Relaxed structures: Al0.125Ga0.875As0.875Sb0.125/GaAs0.875Sb0.125 on GaAs0.875Sb0.125(001)

Each layer is strained to the substrate's lattice, and an alloy is one quasirandom cell.

Bulk Al0.125Ga0.875As0.875Sb0.125, strained in its (001) plane (2 Al, 14 As, 14 Ga and 2 Sb atoms), relaxed in r2SCAN+rVV10:
32
Lattice="8.0723 0 0 0 8.0723 0 0 0 11.4307" pbc="T T T"
Ga 0 4.042 0.72
Al 0.013 8.067 0.74
Ga 4.041 4.124 0.792
Ga 4.025 7.992 0.818
As 2.006 4.053 2.168
As 6.07 4.054 2.171
As 2.001 8.058 2.167
As 6.07 8.055 2.172
Ga 2.019 2.004 3.551
Ga 6.052 2.018 3.573
Ga 2.006 6.071 3.573
Ga 6.065 6.054 3.595
As 0.015 2.003 4.974
As 4.019 2.003 4.976
As 0.013 6.071 4.971
As 4.021 6.067 4.978
Ga 0.081 4.054 6.325
Ga 3.949 4.035 6.351
Ga 0.003 8.055 6.404
Ga 4.034 8.07 6.426
Sb 6.066 4.047 7.837
As 2 4.055 7.825
As 6.072 8.05 7.837
As 2.002 8.056 7.83
Al 1.918 2.019 9.195
Ga 6.151 1.924 9.293
Ga 2.014 6.058 9.285
Ga 6.056 6.135 9.368
As 0.028 2 10.749
Sb 4.02 2.007 10.737
As 0.018 6.07 10.743
As 4.02 6.074 10.747

A superlattice of the two layers (3 Al, 43 As, 45 Ga and 5 Sb atoms), relaxed in r2SCAN:
96
Lattice="8.0723 0 0 0 8.0723 0 0 0 34.2751" pbc="T T T"
Ga 4.021 0.006 0.743
Ga 0 4.044 0.746
Ga 4.036 4.035 0.723
Al 0.012 8.061 0.767
As 2.024 0 2.147
As 6.045 0.001 2.15
As 2.027 4.037 2.151
As 6.045 4.035 2.151
Ga 2.035 6.07 3.542
Ga 2.02 2.003 3.551
Ga 6.048 2.018 3.574
Ga 6.036 6.055 3.56
As 0.013 6.073 4.921
As 0.013 2.003 4.97
As 4.018 2.002 4.98
As 4.021 6.068 4.981
Ga 0.076 4.066 6.307
Ga 3.946 4.035 6.353
Ga 0.002 8.044 6.389
Ga 4.033 8.07 6.43
Sb 6.067 4.045 7.834
As 1.991 4.058 7.821
As 6.075 8.043 7.835
As 1.997 8.053 7.829
Al 1.915 2.02 9.194
Ga 6.156 1.919 9.294
Ga 2.012 6.057 9.29
Ga 6.055 6.13 9.37
Sb 4.021 2.008 10.74
As 0.015 6.069 10.749
As 0.029 1.999 10.755
As 4.02 6.076 10.754
Ga 0 4.042 12.16
Ga 4.041 4.126 12.235
Al 0.01 8.065 12.177
Ga 4.023 7.993 12.262
As 2.002 4.056 13.612
As 6.074 4.057 13.618
As 1.994 8.053 13.61
As 6.074 8.053 13.617
Ga 2.017 2.003 14.991
Ga 6.054 2.019 15.018
Ga 1.996 6.071 15.028
Ga 6.076 6.055 15.054
As 0.017 2.002 16.422
As 4.018 2.002 16.413
As 4.019 6.07 16.417
As 0.017 6.07 16.465
Ga 0.086 4.027 17.809
Ga 3.946 4.038 17.783
Ga 0.004 0.008 17.886
Ga 4.032 8.07 17.864
As 2.026 0.001 19.293
As 6.046 0.004 19.296
As 2.026 4.037 19.29
Sb 6.044 4.04 19.291
Ga 2.032 2.015 20.706
Ga 2.021 6.059 20.717
Ga 6.039 1.937 20.783
Ga 6.052 6.144 20.792
As 0.015 2.005 22.119
As 4.02 2.003 22.173
As 0.015 6.071 22.161
As 4.022 6.071 22.171
Ga 0.001 4.015 23.533
Ga 0.015 0.026 23.551
Ga 4.024 0.001 23.593
Ga 4.038 4.037 23.573
As 1.999 0.019 24.967
As 6.076 0.018 24.97
As 2 4.019 24.968
As 6.076 4.018 24.97
Ga 1.937 6.07 26.326
Ga 6.148 6.054 26.347
Ga 2.014 2.003 26.403
Ga 6.061 2.018 26.427
As 0.018 2.003 27.833
As 4.02 1.993 27.835
As 0.022 6.073 27.829
Sb 4.027 6.065 27.839
Ga 0.081 4.035 29.206
Ga 0.006 0.006 29.292
Ga 3.936 3.934 29.293
Ga 4.036 0.084 29.375
As 1.989 4.017 30.746
Sb 6.068 4.023 30.741
As 2 0.019 30.751
As 6.076 0.027 30.756
Ga 1.993 2.016 32.186
Ga 2.017 6.056 32.152
Ga 6.056 6.143 32.223
Ga 6.083 1.943 32.265
As 4.022 2.006 33.599
As 0.016 6.07 33.608
As 4.022 6.071 33.598
As 0.02 2.001 33.656
